Relaxed crystal structures

ZrOS (P213), relaxed in PBE:
{"group": "P2_13", "cell": {"a": 5.744}, "sites": [["Zr", "4a", 0.3214, 0.3214, 0.3214], ["O", "4a", 0.9054, 0.9054, 0.9054], ["S", "4a", 0.5816, 0.5816, 0.5816]]}

ZrO (P-62m), relaxed in PBE:
{"group": "P-62m", "cell": {"a": 5.31, "c": 3.2}, "sites": [["Zr", "1a", 0, 0, 0], ["Zr", "2d", "1/3", "2/3", 0.5], ["O", "3f", 0.4052, 0, 0]]}

ZrTi2O6 (P42/mnm), relaxed in PBE:
{"group": "P4_2/mnm", "cell": {"a": 4.728, "c": 9.202}, "sites": [["Zr", "2a", 0, 0, 0], ["Ti", "4e", 0, 0, 0.3332], ["O", "4f", 0.3142, 0.3142, 0], ["O", "8j", 0.3007, 0.3007, 0.3236]]}
